Relaxed structures: Y2Ni2Te

In Y2Ni2Te, every Ni atom was replaced by Cu, Zn or Pt. Each began in the structure of Y2Ni2Te, and the atoms and the lattice relaxed within its symmetry.

Y2Ni2Te (P-6m2), relaxed in LDA (VASP):
{"group": "P-6m2", "cell": {"a": 3.938, "c": 7.758}, "sites": [["Ni", "1a", 0, 0, 0], ["Ni", "1c", "1/3", "2/3", 0], ["Te", "1b", 0, 0, 0.5], ["Y", "2i", "2/3", "1/3", 0.2291]]}

Y2Ni2Te (P-6m2), relaxed in optPBE-vdW (VASP):
{"group": "P-6m2", "cell": {"a": 4.071, "c": 7.884}, "sites": [["Ni", "1a", 0, 0, 0], ["Ni", "1c", "1/3", "2/3", 0], ["Te", "1b", 0, 0, 0.5], ["Y", "2i", "2/3", "1/3", 0.2274]]}

Y2Ni2Te (P-6m2), relaxed in HSE06 (our DFT code):
{"group": "P-6m2", "cell": {"a": 4.07, "c": 7.75}, "sites": [["Ni", "1a", 0, 0, 0], ["Ni", "1c", "1/3", "2/3", 0], ["Te", "1b", 0, 0, 0.5], ["Y", "2i", "2/3", "1/3", 0.2249]]}

Y2Cu2Te (P-6m2), relaxed in LDA (VASP):
{"group": "P-6m2", "cell": {"a": 4.042, "c": 7.678}, "sites": [["Cu", "1a", 0, 0, 0], ["Cu", "1c", "1/3", "2/3", 0], ["Te", "1b", 0, 0, 0.5], ["Y", "2i", "2/3", "1/3", 0.2341]]}

Y2Cu2Te (P-6m2), relaxed in r2SCAN+rVV10 (our DFT code):
{"group": "P-6m2", "cell": {"a": 4.104, "c": 7.841}, "sites": [["Cu", "1a", 0, 0, 0], ["Cu", "1c", "1/3", "2/3", 0], ["Te", "1b", 0, 0, 0.5], ["Y", "2i", "2/3", "1/3", 0.2337]]}

Y2Zn2Te (P-6m2), relaxed in PBEsol (our DFT code):
{"group": "P-6m2", "cell": {"a": 4.248, "c": 7.507}, "sites": [["Te", "1b", 0, 0, 0.5], ["Y", "2i", "2/3", "1/3", 0.2403], ["Zn", "1a", 0, 0, 0], ["Zn", "1c", "1/3", "2/3", 0]]}

Y2Zn2Te (P-6m2), relaxed in LDA (VASP):
{"group": "P-6m2", "cell": {"a": 4.209, "c": 7.421}, "sites": [["Te", "1b", 0, 0, 0.5], ["Y", "2i", "2/3", "1/3", 0.2394], ["Zn", "1a", 0, 0, 0], ["Zn", "1c", "1/3", "2/3", 0]]}

Y2Zn2Te (P-6m2), relaxed in optPBE-vdW (VASP):
{"group": "P-6m2", "cell": {"a": 4.321, "c": 7.659}, "sites": [["Te", "1b", 0, 0, 0.5], ["Y", "2i", "2/3", "1/3", 0.2397], ["Zn", "1a", 0, 0, 0], ["Zn", "1c", "1/3", "2/3", 0]]}

Y2Zn2Te (P-6m2), relaxed in r2SCAN+rVV10 (our DFT code):
{"group": "P-6m2", "cell": {"a": 4.244, "c": 7.715}, "sites": [["Te", "1b", 0, 0, 0.5], ["Y", "2i", "2/3", "1/3", 0.2407], ["Zn", "1a", 0, 0, 0], ["Zn", "1c", "1/3", "2/3", 0]]}

Y2Zn2Te (P-6m2), relaxed in HSE06 (our DFT code):
{"group": "P-6m2", "cell": {"a": 4.308, "c": 7.661}, "sites": [["Te", "1b", 0, 0, 0.5], ["Y", "2i", "2/3", "1/3", 0.2414], ["Zn", "1a", 0, 0, 0], ["Zn", "1c", "1/3", "2/3", 0]]}

Y2Pt2Te (P-6m2), unstable to distortion according to a learned potential, relaxed in PBEsol (our DFT code):
{"group": "P-6m2", "cell": {"a": 4.363, "c": 7.551}, "sites": [["Pt", "1a", 0, 0, 0], ["Pt", "1c", "1/3", "2/3", 0], ["Te", "1b", 0, 0, 0.5], ["Y", "2i", "2/3", "1/3", 0.2319]]}

Y2Pt2Te (P-6m2), unstable to distortion according to a learned potential, relaxed in LDA (VASP):
{"group": "P-6m2", "cell": {"a": 4.342, "c": 7.458}, "sites": [["Pt", "1a", 0, 0, 0], ["Pt", "1c", "1/3", "2/3", 0], ["Te", "1b", 0, 0, 0.5], ["Y", "2i", "2/3", "1/3", 0.2325]]}

Y2Pt2Te (P-6m2), unstable to distortion according to a learned potential, relaxed in r2SCAN+rVV10 (our DFT code):
{"group": "P-6m2", "cell": {"a": 4.392, "c": 7.609}, "sites": [["Pt", "1a", 0, 0, 0], ["Pt", "1c", "1/3", "2/3", 0], ["Te", "1b", 0, 0, 0.5], ["Y", "2i", "2/3", "1/3", 0.2289]]}

Y2Pt2Te (P-6m2), unstable to distortion according to a learned potential, relaxed in HSE06 (our DFT code):
{"group": "P-6m2", "cell": {"a": 4.435, "c": 7.572}, "sites": [["Pt", "1a", 0, 0, 0], ["Pt", "1c", "1/3", "2/3", 0], ["Te", "1b", 0, 0, 0.5], ["Y", "2i", "2/3", "1/3", 0.2253]]}

Y2Pt2Te (P-6m2), held on the lattice of Y2Ni2Te, relaxed in r2SCAN (our DFT code):
{"group": "P-6m2", "cell": {"a": 4.025, "c": 7.921}, "sites": [["Pt", "1a", 0, 0, 0], ["Pt", "1c", "1/3", "2/3", 0], ["Te", "1b", 0, 0, 0.5], ["Y", "2i", "2/3", "1/3", 0.2469]]}

Y2Pt2Te (P-6m2), held on the lattice of Y2Ni2Te, relaxed in PBEsol (our DFT code):
{"group": "P-6m2", "cell": {"a": 3.981, "c": 7.821}, "sites": [["Pt", "1a", 0, 0, 0], ["Pt", "1c", "1/3", "2/3", 0], ["Te", "1b", 0, 0, 0.5], ["Y", "2i", "2/3", "1/3", 0.2483]]}

Y2Pt2Te (P-6m2), held on the lattice of Y2Ni2Te, relaxed in LDA (VASP):
{"group": "P-6m2", "cell": {"a": 3.938, "c": 7.758}, "sites": [["Pt", "1a", 0, 0, 0], ["Pt", "1c", "1/3", "2/3", 0], ["Te", "1b", 0, 0, 0.5], ["Y", "2i", "2/3", "1/3", 0.2491]]}

Y2Pt2Te (P-6m2), held on the lattice of Y2Ni2Te, relaxed in r2SCAN+rVV10 (our DFT code):
{"group": "P-6m2", "cell": {"a": 4.004, "c": 7.901}, "sites": [["Pt", "1a", 0, 0, 0], ["Pt", "1c", "1/3", "2/3", 0], ["Te", "1b", 0, 0, 0.5], ["Y", "2i", "2/3", "1/3", 0.2473]]}

Y2Pt2Te (P-6m2), held on the lattice of Y2Ni2Te, relaxed in HSE06 (our DFT code):
{"group": "P-6m2", "cell": {"a": 4.07, "c": 7.75}, "sites": [["Pt", "1a", 0, 0, 0], ["Pt", "1c", "1/3", "2/3", 0], ["Te", "1b", 0, 0, 0.5], ["Y", "2i", "2/3", "1/3", 0.2471]]}
